Relaxed structures from a DFT study of Si substituting for Ru at the coincidence interface of RuAl(110) with Si-terminated 3C-SiC(111)

They can include metastable forms and reference structures, such as a clean host or a free molecule. Learned potentials proposed many of the starting structures, and made any amorphous part.

A slab (Al78C80Ru77Si81, net moment 20.4 μB), relaxed in r2SCAN with the first 66 atoms held:
316
Lattice="-8.9482 8.4365 0 -5.9655 -12.6547 0 0 0 33.66" pbc="T T F"
Si -3.815 -3.89 14.043
Si -0.074 -0.059 14.044
Si -10.504 2.497 14.022
Si -5.266 -9.76 14.102
Si -7.515 -7.658 14.121
Si -4.512 -6.818 14.068
Si -9.772 -5.571 14.098
Si -6.78 -4.674 14.054
Si -11.979 -3.455 14.092
Si -9.026 -2.583 14.074
Si -6.049 -1.75 14.074
Si -3.044 -0.958 14.117
Si -11.249 -0.465 14.066
Si -8.294 0.38 14.081
Si -5.274 1.254 14.079
Si -2.323 2.077 14.072
Si -7.533 3.328 14.097
Si -4.564 4.195 14.066
Si -9.776 5.386 14.07
Si -6.815 6.277 14.053
C -4.012 -8.504 14.644
C -8.513 -4.281 14.636
C -10.742 -2.168 14.622
C -6.299 4.602 14.642
C -7.003 -9.369 14.675
C -9.242 -7.257 14.709
C -3.278 -5.556 14.661
C -11.516 -5.171 14.701
C -5.529 -3.414 14.696
C -2.553 -2.675 14.686
C -7.768 -1.312 14.749
C -4.812 -0.457 14.726
C -10.011 0.809 14.672
C -7.011 1.589 14.706
C -4.04 2.533 14.726
C -9.258 3.713 14.658
C -8.579 6.693 14.696
C -6.235 -6.356 14.803
C -13.73 -3.068 14.751
C -1.851 0.372 14.762
Ru -6.372 -0.106 16.366
Ru -6.388 -4.475 16.504
Ru -9.369 -4.341 16.546
Ru -3.488 -0.151 16.487
Ru -0.463 -0.214 16.475
Ru -9.481 -8.559 16.567
Ru -6.478 -8.618 16.611
Ru -12.351 -4.352 16.628
Ru -3.326 -4.41 16.563
Ru -9.439 -0.077 16.608
Al -11.008 1.851 16.601
Al -7.975 -6.51 16.725
Al -10.937 -6.439 16.668
Al -4.968 -2.362 16.663
Al -13.923 -2.303 16.742
Al -2.024 -2.256 16.685
Al -10.909 -2.214 16.676
Al -7.884 -2.237 16.699
Ru -12.575 -0.149 16.739
Al -7.847 1.945 16.654
Al -4.851 2.02 16.721
Ru -6.439 4.141 16.685
Al -7.944 6.161 16.658
Al -7.885 -10.7 16.758
Al -4.991 -6.472 16.762
Ru -9.382 3.953 16.754
Si -5.339 -9.698 6.505
Si -7.563 -7.614 6.516
Si -4.584 -6.766 6.508
Si -9.772 -5.516 6.518
Si -6.808 -4.664 6.516
Si -3.834 -3.817 6.506
Si -9.021 -2.558 6.513
Si -6.063 -1.708 6.511
Si -3.092 -0.867 6.513
Si -11.297 -0.418 6.505
Si -0.132 -0.043 6.511
Si -8.303 0.399 6.507
Si -5.321 1.244 6.513
Si -2.346 2.087 6.515
Si -10.546 2.509 6.502
Si -7.563 3.347 6.508
Si -4.578 4.192 6.517
Si -9.808 5.454 6.509
Si -6.838 6.282 6.513
Si -12.039 -3.396 6.847
C -7.061 -9.309 7.135
C -4.078 -8.465 7.126
C -9.296 -7.203 7.14
C -6.314 -6.358 7.133
C -3.33 -5.513 7.117
C -11.532 -5.1 7.1
C -8.546 -4.248 7.138
C -5.564 -3.402 7.128
C -13.78 -2.98 7.09
C -2.586 -2.559 7.127
C -10.78 -2.133 7.093
C -7.798 -1.292 7.132
C -4.819 -0.448 7.133
C -1.842 0.394 7.137
C -10.039 0.814 7.122
C -7.056 1.657 7.125
C -4.073 2.503 7.138
C -9.296 3.764 7.121
C -6.313 4.609 7.131
C -8.556 6.716 7.134
Si -7.054 -9.308 9.035
Si -4.073 -8.467 9.031
Si -9.287 -7.206 9.04
Si -6.307 -6.364 9.035
Si -3.326 -5.519 9.017
Si -8.535 -4.254 9.043
Si -5.557 -3.409 9.028
Si -2.583 -2.567 9.027
Si -7.787 -1.298 9.031
Si -4.814 -0.454 9.033
Si -1.84 0.385 9.036
Si -10.036 0.813 9.023
Si -7.051 1.653 9.026
Si -4.067 2.498 9.039
Si -9.293 3.756 9.022
Si -6.313 4.6 9.03
Si -8.556 6.705 9.037
Si -11.528 -5.102 9.063
Si -13.775 -2.984 9.057
Si -10.773 -2.138 9.06
C -6.554 -11.006 9.648
C -11.028 -6.79 9.648
C -5.057 -5.105 9.64
C -13.27 -4.681 9.646
C -2.077 -4.261 9.637
C -12.514 -1.731 9.645
C -9.525 -0.883 9.638
C -11.771 1.224 9.636
C -8.784 2.065 9.641
C -5.802 2.912 9.648
C -8.044 5.014 9.648
C -8.781 -8.896 9.663
C -5.802 -8.059 9.659
C -8.041 -5.947 9.661
C -10.275 -3.838 9.659
C -7.288 -2.992 9.653
C -4.313 -2.146 9.653
C -1.337 -1.307 9.658
C -6.544 -0.036 9.657
C -3.565 0.803 9.663
Si -5.049 -5.112 11.534
Si -2.075 -4.268 11.533
Si -9.524 -0.886 11.546
Si -11.764 1.212 11.536
Si -8.777 2.057 11.541
Si -5.798 2.916 11.547
Si -6.544 -11.003 11.555
Si -8.778 -8.89 11.567
Si -5.791 -8.066 11.566
Si -11.028 -6.793 11.555
Si -8.032 -5.955 11.563
Si -13.264 -4.684 11.552
Si -10.27 -3.843 11.575
Si -7.284 -2.996 11.551
Si -4.31 -2.155 11.552
Si -12.502 -1.735 11.56
Si -1.335 -1.32 11.558
Si -6.543 -0.034 11.558
Si -3.561 0.801 11.564
Si -8.044 5.001 11.55
C -3.81 -3.849 12.146
C -11.251 -0.473 12.144
C -10.515 2.471 12.134
C -5.283 -9.77 12.176
C -7.514 -7.635 12.197
C -4.548 -6.798 12.164
C -9.774 -5.544 12.182
C -6.777 -4.695 12.16
C -12.014 -3.436 12.172
C -9.008 -2.576 12.166
C -6.039 -1.73 12.176
C -3.068 -0.897 12.2
C -0.092 -0.046 12.161
C -8.276 0.367 12.166
C -5.286 1.23 12.178
C -2.311 2.06 12.175
C -7.527 3.307 12.17
C -4.55 4.178 12.154
C -9.775 5.424 12.16
C -6.809 6.278 12.154
Ru -6.448 -10.722 18.743
Al -7.958 -8.584 18.704
Ru -12.399 -6.478 18.735
Ru -3.46 -6.509 18.745
Ru -9.441 -6.444 18.727
Al -13.895 -4.376 18.741
Al -7.912 -4.358 18.678
Al -4.936 -4.38 18.68
Ru -9.407 -2.26 18.697
Ru -6.422 -2.256 18.675
Ru -12.409 -2.232 18.723
Ru -3.476 -2.24 18.697
Al -10.871 -0.156 18.748
Al -4.962 -0.155 18.698
Al -1.944 -0.173 18.727
Al -7.913 -0.147 18.707
Ru -3.437 1.926 18.741
Ru -9.439 1.998 18.667
Ru -6.419 1.951 18.692
Al -4.901 4.067 18.748
Ru -9.422 6.147 18.676
Al -5.022 -8.594 18.828
Ru -6.461 -6.477 18.765
Al -10.94 -4.344 18.759
Al -10.989 4.076 18.793
Al -7.886 4.07 18.831
Ru -9.41 -8.589 20.839
Al -10.917 -6.474 20.843
Al -7.939 -6.466 20.842
Ru -12.41 -4.365 20.847
Ru -9.414 -4.356 20.834
Ru -6.438 -4.357 20.818
Ru -3.488 -4.373 20.848
Al -13.898 -2.258 20.844
Al -10.906 -2.25 20.829
Al -7.923 -2.251 20.823
Al -4.951 -2.253 20.835
Al -1.98 -2.269 20.811
Ru -6.437 -0.151 20.818
Ru -3.457 -0.162 20.835
Ru -0.471 -0.167 20.832
Ru -9.411 -0.14 20.827
Al -10.907 1.961 20.84
Al -7.936 1.961 20.813
Al -4.947 1.951 20.836
Ru -9.433 4.065 20.849
Al -7.926 6.165 20.829
Al -7.929 -10.716 20.857
Ru -6.476 -8.592 20.87
Al -4.961 -6.486 20.865
Ru -12.403 -0.143 20.86
Ru -6.417 4.055 20.855
Ru -12.406 -6.478 22.945
Ru -9.403 -6.473 22.935
Al -10.917 -4.364 22.947
Al -7.932 -4.357 22.947
Al -7.925 -0.153 22.936
Al -4.943 -0.156 22.942
Al -10.909 -0.145 22.942
Al -1.966 -0.148 22.945
Ru -6.441 1.951 22.948
Ru -3.468 1.953 22.95
Al -7.921 4.066 22.946
Ru -9.451 6.17 22.923
Ru -6.432 -10.7 22.955
Al -7.944 -8.596 22.973
Al -4.964 -8.584 22.955
Ru -6.458 -6.474 22.983
Ru -3.466 -6.477 22.968
Al -13.896 -4.373 22.95
Al -4.962 -4.372 22.96
Ru -12.404 -2.254 22.952
Ru -9.425 -2.252 22.952
Ru -6.434 -2.26 22.958
Ru -3.449 -2.269 22.971
Ru -9.413 1.954 22.954
Al -10.916 4.053 22.952
Al -4.946 4.069 22.955
Al -10.864 -6.475 24.95
Al -7.987 6.175 24.944
Al -7.935 -10.698 25.026
Ru -9.446 -4.355 25.047
Ru -3.446 -4.371 25.046
Ru -9.422 -0.152 25.032
Ru -6.429 -0.166 25.035
Ru -3.443 -0.163 25.047
Ru -12.418 -0.136 25.038
Ru -0.461 -0.145 25.047
Ru -9.399 4.054 25.047
Ru -9.443 -8.595 25.057
Ru -6.458 -8.58 25.06
Al -7.981 -6.47 25.11
Al -4.971 -6.468 25.091
Ru -12.413 -4.418 25.105
Ru -6.454 -4.367 25.051
Al -10.931 -2.251 25.066
Al -7.933 -2.262 25.063
Al -4.933 -2.273 25.086
Al -1.92 -2.27 25.102
Al -13.898 -2.249 25.058
Al -7.911 1.948 25.065
Al -4.951 1.945 25.055
Al -10.909 1.96 25.063
Ru -6.435 4.119 25.107
Ru -6.504 -10.633 27.14
Al -8.005 -8.508 27.145
Al -4.983 -8.527 27.145
Si -12.409 -6.478 27.065
Al -7.999 -4.382 27.138
Al -4.948 -4.369 27.132
Al -13.94 -4.225 27.142
Al -10.915 -4.219 27.143
Al -7.919 -0.167 27.125
Al -4.914 -0.211 27.138
Al -1.898 -0.227 27.135
Al -10.927 -0.139 27.126
Ru -3.396 1.898 27.141
Al -7.933 3.918 27.143
Al -4.913 3.923 27.149
Al -10.849 4.083 27.132
Ru -9.703 -6.464 27.186
Ru -3.451 -6.456 27.152
Ru -6.501 -6.445 27.177
Ru -6.445 -2.284 27.155
Ru -3.399 -2.29 27.17
Ru -12.44 -2.188 27.16
Ru -9.413 -2.218 27.159
Ru -9.433 1.915 27.155
Ru -6.409 1.883 27.159
Ru -9.149 6.164 27.182

A slab (Al78C80Ru77Si81, net moment 16.2 μB), relaxed in r2SCAN with the first 66 atoms held:
316
Lattice="-8.9482 8.4365 0 -5.9655 -12.6547 0 0 0 33.66" pbc="T T F"
Si -3.815 -3.89 14.043
Si -0.074 -0.059 14.044
Si -10.504 2.497 14.022
Si -5.266 -9.76 14.102
Si -7.515 -7.658 14.121
Si -4.512 -6.818 14.068
Si -9.772 -5.571 14.098
Si -6.78 -4.674 14.054
Si -11.979 -3.455 14.092
Si -9.026 -2.583 14.074
Si -6.049 -1.75 14.074
Si -3.044 -0.958 14.117
Si -11.249 -0.465 14.066
Si -8.294 0.38 14.081
Si -5.274 1.254 14.079
Si -2.323 2.077 14.072
Si -7.533 3.328 14.097
Si -4.564 4.195 14.066
Si -9.776 5.386 14.07
Si -6.815 6.277 14.053
C -4.012 -8.504 14.644
C -8.513 -4.281 14.636
C -10.742 -2.168 14.622
C -6.299 4.602 14.642
C -7.003 -9.369 14.675
C -9.242 -7.257 14.709
C -3.278 -5.556 14.661
C -11.516 -5.171 14.701
C -5.529 -3.414 14.696
C -2.553 -2.675 14.686
C -7.768 -1.312 14.749
C -4.812 -0.457 14.726
C -10.011 0.809 14.672
C -7.011 1.589 14.706
C -4.04 2.533 14.726
C -9.258 3.713 14.658
C -8.579 6.693 14.696
C -6.235 -6.356 14.803
C -13.73 -3.068 14.751
C -1.851 0.372 14.762
Ru -6.372 -0.106 16.366
Ru -6.388 -4.475 16.504
Ru -9.369 -4.341 16.546
Ru -3.488 -0.151 16.487
Ru -0.463 -0.214 16.475
Ru -9.481 -8.559 16.567
Ru -6.478 -8.618 16.611
Ru -12.351 -4.352 16.628
Ru -3.326 -4.41 16.563
Ru -9.439 -0.077 16.608
Al -11.008 1.851 16.601
Al -7.975 -6.51 16.725
Al -10.937 -6.439 16.668
Al -4.968 -2.362 16.663
Al -13.923 -2.303 16.742
Al -2.024 -2.256 16.685
Al -10.909 -2.214 16.676
Al -7.884 -2.237 16.699
Ru -12.575 -0.149 16.739
Al -7.847 1.945 16.654
Al -4.851 2.02 16.721
Ru -6.439 4.141 16.685
Al -7.944 6.161 16.658
Al -7.885 -10.7 16.758
Al -4.991 -6.472 16.762
Ru -9.382 3.953 16.754
Si -11.051 -6.768 4.661
Si -6.709 6.278 6.449
Si -5.34 -9.7 6.505
Si -4.592 -6.77 6.508
Si -9.867 -5.608 6.465
Si -6.82 -4.673 6.494
Si -3.837 -3.818 6.495
Si -9.037 -2.574 6.491
Si -6.066 -1.71 6.499
Si -3.087 -0.862 6.501
Si -11.305 -0.43 6.503
Si -0.117 -0.035 6.486
Si -8.323 0.375 6.497
Si -5.3 1.248 6.486
Si -2.338 2.097 6.491
Si -10.565 2.492 6.495
Si -4.589 4.311 6.465
Si -9.802 5.478 6.481
Si -7.586 -7.608 6.559
Si -12.037 -3.406 6.874
Si -7.555 3.356 6.865
C -7.06 -9.309 7.136
C -4.08 -8.465 7.128
C -6.315 -6.356 7.135
C -3.333 -5.512 7.115
C -8.584 -4.289 7.06
C -5.57 -3.405 7.115
C -13.783 -2.976 7.096
C -2.581 -2.559 7.115
C -10.779 -2.132 7.099
C -7.803 -1.305 7.121
C -4.819 -0.443 7.12
C -1.837 0.397 7.119
C -10.044 0.81 7.12
C -7.055 1.64 7.093
C -4.083 2.552 7.058
C -9.307 3.766 7.089
C -8.503 6.708 7.053
C -9.277 -7.206 7.237
C -11.537 -5.079 7.208
C -6.322 4.598 7.201
Si -7.056 -9.309 9.036
Si -4.075 -8.471 9.031
Si -6.31 -6.363 9.036
Si -3.331 -5.522 9.015
Si -8.551 -4.271 9.002
Si -5.56 -3.411 9.014
Si -2.582 -2.562 9.014
Si -7.794 -1.308 9.021
Si -4.81 -0.453 9.02
Si -1.836 0.389 9.018
Si -10.04 0.807 9.023
Si -4.064 2.515 9.001
Si -9.3 3.763 9.048
Si -8.537 6.709 8.997
Si -9.276 -7.208 9.079
Si -11.532 -5.09 9.093
Si -13.777 -2.986 9.056
Si -10.772 -2.143 9.059
Si -7.044 1.644 9.05
Si -6.312 4.602 9.086
C -6.556 -11.006 9.648
C -5.057 -5.103 9.637
C -2.082 -4.259 9.631
C -7.297 -3.004 9.628
C -4.313 -2.146 9.641
C -12.514 -1.732 9.646
C -1.327 -1.307 9.63
C -9.524 -0.883 9.637
C -6.544 -0.046 9.647
C -3.566 0.813 9.636
C -11.772 1.224 9.635
C -8.785 2.064 9.637
C -8.781 -8.905 9.675
C -5.803 -8.059 9.659
C -11.027 -6.787 9.679
C -8.037 -5.94 9.674
C -13.278 -4.682 9.657
C -10.267 -3.836 9.671
C -5.795 2.904 9.655
C -8.052 5.022 9.656
Si -5.05 -5.112 11.532
Si -2.076 -4.267 11.536
Si -7.288 -3.001 11.539
Si -4.31 -2.155 11.543
Si -1.331 -1.318 11.544
Si -9.523 -0.887 11.545
Si -11.765 1.211 11.536
Si -8.776 2.057 11.546
Si -6.546 -11.004 11.554
Si -8.778 -8.897 11.571
Si -5.792 -8.067 11.565
Si -11.029 -6.793 11.572
Si -8.03 -5.95 11.567
Si -13.27 -4.684 11.554
Si -10.265 -3.841 11.576
Si -12.503 -1.737 11.559
Si -6.542 -0.038 11.558
Si -3.56 0.804 11.551
Si -5.791 2.911 11.555
Si -8.049 5.009 11.559
C -3.81 -3.848 12.142
C -11.251 -0.474 12.143
C -10.515 2.472 12.132
C -5.283 -9.77 12.176
C -7.515 -7.635 12.196
C -4.548 -6.798 12.163
C -9.772 -5.542 12.188
C -6.774 -4.694 12.161
C -12.013 -3.438 12.171
C -9.005 -2.574 12.167
C -6.04 -1.734 12.167
C -3.066 -0.896 12.187
C -0.096 -0.046 12.162
C -8.274 0.367 12.164
C -5.285 1.224 12.177
C -2.312 2.056 12.178
C -7.527 3.309 12.166
C -4.549 4.175 12.161
C -9.779 5.426 12.159
C -6.811 6.279 12.161
Ru -6.447 -10.723 18.744
Al -7.959 -8.584 18.706
Ru -12.399 -6.478 18.741
Ru -3.458 -6.51 18.739
Ru -9.442 -6.444 18.729
Al -13.894 -4.378 18.744
Al -7.915 -4.359 18.678
Al -4.935 -4.379 18.676
Ru -9.409 -2.26 18.697
Ru -6.423 -2.257 18.671
Ru -12.409 -2.235 18.725
Ru -3.475 -2.239 18.696
Al -10.872 -0.157 18.746
Al -4.964 -0.154 18.697
Al -1.942 -0.174 18.727
Al -7.911 -0.147 18.703
Ru -3.438 1.927 18.742
Ru -9.437 1.998 18.669
Ru -6.419 1.954 18.695
Ru -9.421 6.147 18.678
Al -5.02 -8.595 18.827
Ru -6.463 -6.477 18.764
Al -10.941 -4.346 18.761
Al -10.986 4.077 18.791
Al -7.885 4.071 18.832
Al -4.902 4.068 18.75
Ru -9.411 -8.588 20.843
Al -7.949 -6.468 20.848
Ru -9.417 -4.358 20.836
Ru -6.438 -4.361 20.809
Ru -3.486 -4.37 20.839
Al -13.896 -2.261 20.849
Al -10.909 -2.254 20.833
Al -7.922 -2.252 20.815
Al -4.96 -2.252 20.82
Al -1.971 -2.267 20.815
Ru -3.458 -0.16 20.831
Ru -0.47 -0.167 20.837
Ru -9.411 -0.14 20.823
Ru -6.441 -0.145 20.817
Al -10.908 1.961 20.832
Al -7.933 1.965 20.818
Al -4.949 1.954 20.842
Al -7.921 6.166 20.841
Al -7.929 -10.716 20.857
Ru -6.474 -8.595 20.866
Al -10.921 -6.473 20.856
Al -4.95 -6.488 20.852
Ru -12.411 -4.371 20.855
Ru -12.399 -0.151 20.86
Ru -9.431 4.067 20.852
Ru -6.418 4.062 20.861
Al -4.954 -8.59 22.948
Al -7.924 -4.366 22.937
Al -4.962 -4.372 22.943
Ru -9.419 -2.257 22.947
Ru -6.441 -2.257 22.948
Ru -3.465 -2.263 22.94
Al -10.904 -0.15 22.942
Al -1.971 -0.153 22.941
Al -7.93 -0.148 22.936
Al -4.952 -0.15 22.935
Al -10.924 4.063 22.941
Ru -9.432 6.172 22.94
Ru -6.436 -10.703 22.959
Al -7.94 -8.593 22.968
Ru -12.406 -6.477 22.992
Ru -9.421 -6.475 22.954
Ru -6.443 -6.479 22.953
Ru -3.458 -6.48 22.958
Al -13.894 -4.378 22.962
Al -10.913 -4.371 22.956
Ru -12.401 -2.259 22.956
Ru -9.42 1.959 22.951
Ru -6.443 1.955 22.952
Ru -3.463 1.956 22.953
Al -7.924 4.072 22.954
Al -4.948 4.073 22.966
Ru -9.424 -8.582 25.047
Ru -6.44 -8.588 25.048
Al -7.927 -6.475 25.049
Ru -9.415 -4.368 25.038
Ru -6.437 -4.366 25.039
Ru -3.463 -4.371 25.034
Al -1.976 -2.263 25.037
Ru -12.41 -0.153 25.035
Ru -9.421 -0.152 25.042
Ru -3.461 -0.153 25.037
Ru -0.482 -0.158 25.037
Ru -6.436 -0.15 25.031
Ru -9.429 4.068 25.037
Al -7.934 -10.696 25.056
Al -10.895 -6.475 25.059
Al -4.956 -6.48 25.062
Ru -12.403 -4.375 25.102
Al -13.909 -2.258 25.062
Al -10.9 -2.255 25.064
Al -7.926 -2.257 25.059
Al -4.947 -2.26 25.056
Al -10.916 1.955 25.06
Al -7.94 1.953 25.061
Al -4.94 1.956 25.057
Ru -6.444 4.076 25.104
Al -7.956 6.176 25.05
Al -7.93 -8.598 27.129
Al -4.952 -8.591 27.128
Ru -9.388 -6.468 27.132
Al -4.948 -4.37 27.121
Al -13.962 -4.335 27.112
Al -10.844 -4.312 27.115
Al -7.917 -4.333 27.123
Ru -12.415 -2.283 27.145
Ru -3.446 -2.262 27.147
Al -10.936 -0.166 27.128
Al -7.907 -0.141 27.127
Al -4.946 -0.149 27.122
Al -1.972 -0.137 27.12
Ru -6.432 1.976 27.144
Al -10.93 4.03 27.117
Al -8.004 4.009 27.113
Al -4.891 4.035 27.118
Ru -9.464 6.169 27.123
Ru -6.454 -10.683 27.162
Ru -6.452 -6.474 27.156
Ru -3.474 -6.49 27.153
Ru -6.421 -2.251 27.154
Ru -9.399 -2.228 27.161
Ru -9.444 1.925 27.156
Ru -3.447 1.948 27.161
